Relaxed surfaces of Ca2Ge (Pnma)

Miller indices refer to the conventional cell with roughly a = 7.7 Å, b = 4.8 Å, c = 9.0 Å. A slab's termination, or an adsorbate's site, needn't be the most stable one. Unless it was free, the lattice is the bulk crystal's, which may come from another functional.

A (001) slab (16 Ca and 8 Ge atoms), relaxed in r2SCAN:
24
Lattice="4.8324 0 0 0 7.6547 0 0 0 31.73" pbc="T T F"
Ca 1.208 3.549 7.702
Ca 3.624 6.659 8.332
Ge 3.624 1.973 8.354
Ca 1.208 1.104 9.869
Ge 1.208 5.736 9.931
Ca 3.624 3.762 10.697
Ca 3.624 7.591 12.062
Ge 1.208 1.954 12.74
Ca 1.208 5.026 12.899
Ca 3.624 2.689 14.32
Ge 3.624 5.736 14.515
Ca 1.208 0.155 15.221
Ca 1.208 3.982 16.509
Ge 3.624 1.908 17.215
Ca 3.624 6.517 17.41
Ca 1.208 1.199 18.831
Ge 1.208 5.781 18.99
Ca 3.624 3.764 19.668
Ca 3.624 7.59 21.033
Ge 1.208 1.909 21.799
Ca 1.208 4.932 21.861
Ca 3.624 2.832 23.399
Ge 3.624 5.8 23.376
Ca 1.208 7.376 24.028

A (100) slab (16 Ca and 8 Ge atoms), relaxed in r2SCAN:
24
Lattice="4.8324 0 0 0 9.0146 0 0 0 30.0409" pbc="T T F"
Ca 1.208 7.369 7.892
Ca 1.208 3.721 8.327
Ge 3.624 5.647 8.976
Ge 1.208 1.033 9.476
Ca 3.624 8.567 10.079
Ca 3.624 3.035 10.925
Ca 1.208 6.224 11.366
Ca 1.208 0.792 12.446
Ge 1.208 3.704 13.078
Ge 3.624 8.084 13.134
Ca 3.624 5.201 13.888
Ca 3.624 1.596 14.918
Ca 1.208 7.418 15.123
Ca 1.208 3.814 16.153
Ge 1.208 0.931 16.907
Ge 3.624 5.31 16.963
Ca 3.624 8.223 17.595
Ca 3.624 2.791 18.675
Ca 1.208 5.98 19.116
Ca 1.208 0.447 19.962
Ge 3.624 7.981 20.565
Ge 1.208 3.368 21.065
Ca 3.624 5.293 21.714
Ca 3.624 1.645 22.149

A (011) slab (24 Ca and 12 Ge atoms), relaxed in r2SCAN:
36
Lattice="7.6547 0 0 0 10.2282 0 0 0 27.1739" pbc="T T F"
Ca 7.048 1.317 7.928
Ca 4.434 6.431 7.928
Ca 2.476 3.556 8.576
Ca 1.352 8.67 8.576
Ge 5.521 3.728 8.858
Ge 5.961 8.842 8.858
Ge 1.67 1.05 9.938
Ge 2.158 6.165 9.938
Ca 4.621 1.076 9.979
Ca 6.861 6.19 9.979
Ca 7.584 3.071 11.271
Ca 3.898 8.185 11.271
Ca 4.025 4.322 11.694
Ca 7.457 9.436 11.694
Ca 2.578 1.198 12.818
Ca 1.249 6.313 12.818
Ge 5.592 1.373 12.946
Ge 5.89 6.488 12.946
Ge 1.764 3.741 14.227
Ge 2.063 8.855 14.227
Ca 6.405 3.916 14.356
Ca 5.077 9.03 14.356
Ca 0.197 0.792 15.48
Ca 3.63 5.906 15.48
Ca 3.757 2.043 15.903
Ca 0.071 7.158 15.903
Ca 0.794 4.038 17.195
Ge 5.497 4.064 17.236
Ca 3.033 9.152 17.195
Ge 5.985 9.178 17.236
Ge 1.693 1.386 18.316
Ge 2.134 6.5 18.316
Ca 6.303 1.558 18.598
Ca 5.179 6.672 18.598
Ca 3.221 3.797 19.246
Ca 0.606 8.911 19.246

A (210) slab (32 Ca and 16 Ge atoms), relaxed in r2SCAN:
48
Lattice="9.0146 0 0 0 12.3289 0 0 0 25.5649" pbc="T T F"
Ge 0.996 0.185 7.718
Ge 3.511 6.349 7.718
Ca 2.921 3.399 7.762
Ca 1.586 9.563 7.762
Ca 8.184 2.406 7.962
Ca 0.659 6.143 7.987
Ca 5.338 8.571 7.962
Ca 3.848 12.308 7.987
Ge 5.415 2.215 9.121
Ca 5.998 5.328 9.074
Ge 8.107 8.379 9.121
Ca 7.524 11.492 9.074
Ge 0.719 3.992 10.091
Ge 3.789 10.156 10.091
Ca 1.48 1.006 10.582
Ca 3.027 7.171 10.582
Ca 3.661 3.697 11.141
Ca 0.847 9.862 11.141
Ca 5.044 0.217 11.416
Ca 8.478 6.382 11.416
Ca 7.326 2.856 11.557
Ca 6.196 9.021 11.557
Ge 5.571 5.861 12.127
Ge 7.951 12.026 12.127
Ge 3.443 1.715 13.438
Ge 1.064 7.88 13.438
Ca 1.689 4.72 14.008
Ca 2.818 10.885 14.008
Ca 0.537 1.195 14.149
Ca 3.97 7.359 14.149
Ca 5.354 3.879 14.424
Ca 8.168 10.043 14.424
Ca 5.987 0.406 14.983
Ca 7.535 6.57 14.983
Ge 8.296 3.584 15.474
Ge 5.226 9.749 15.474
Ge 3.6 5.362 16.444
Ge 0.908 11.526 16.444
Ca 3.017 2.249 16.491
Ca 1.49 8.413 16.491
Ca 8.355 1.433 17.578
Ca 0.831 5.17 17.603
Ca 5.167 7.597 17.578
Ca 3.676 11.335 17.603
Ge 5.504 1.227 17.847
Ca 6.094 4.178 17.803
Ge 8.018 7.391 17.847
Ca 7.428 10.342 17.803

A (102) slab (24 Ca and 12 Ge atoms), relaxed in r2SCAN:
36
Lattice="4.8324 0 0 0 17.7662 0 0 0 26.6598" pbc="T T F"
Ca 1.208 15.808 7.649
Ca 3.624 0.925 8.24
Ca 3.624 8.488 8.259
Ca 3.624 4.833 8.811
Ge 1.208 6.825 9.194
Ge 3.624 15.821 9.228
Ge 1.208 2.23 9.485
Ge 3.624 11.003 9.848
Ca 1.208 12.87 9.982
Ca 1.208 9.522 10.616
Ca 1.208 17.131 10.981
Ca 3.624 2.045 11.394
Ca 1.208 4.766 11.352
Ca 3.624 7.367 11.876
Ca 3.624 14.713 12.102
Ca 3.624 11.198 12.738
Ge 3.624 4.503 13.093
Ge 1.208 13.397 13.287
Ge 3.624 17.561 13.372
Ge 1.208 8.689 13.567
Ca 1.208 1.995 13.922
Ca 1.208 16.246 14.558
Ca 1.208 5.825 14.783
Ca 3.624 8.426 15.308
Ca 1.208 11.147 15.266
Ca 3.624 13.827 15.678
Ca 3.624 3.67 16.044
Ca 3.624 0.322 16.678
Ge 1.208 2.189 16.811
Ge 3.624 10.962 17.174
Ge 1.208 15.137 17.432
Ge 3.624 6.367 17.466
Ca 1.208 8.359 17.849
Ca 1.208 4.705 18.401
Ca 1.208 12.267 18.42
Ca 3.624 15.15 19.011
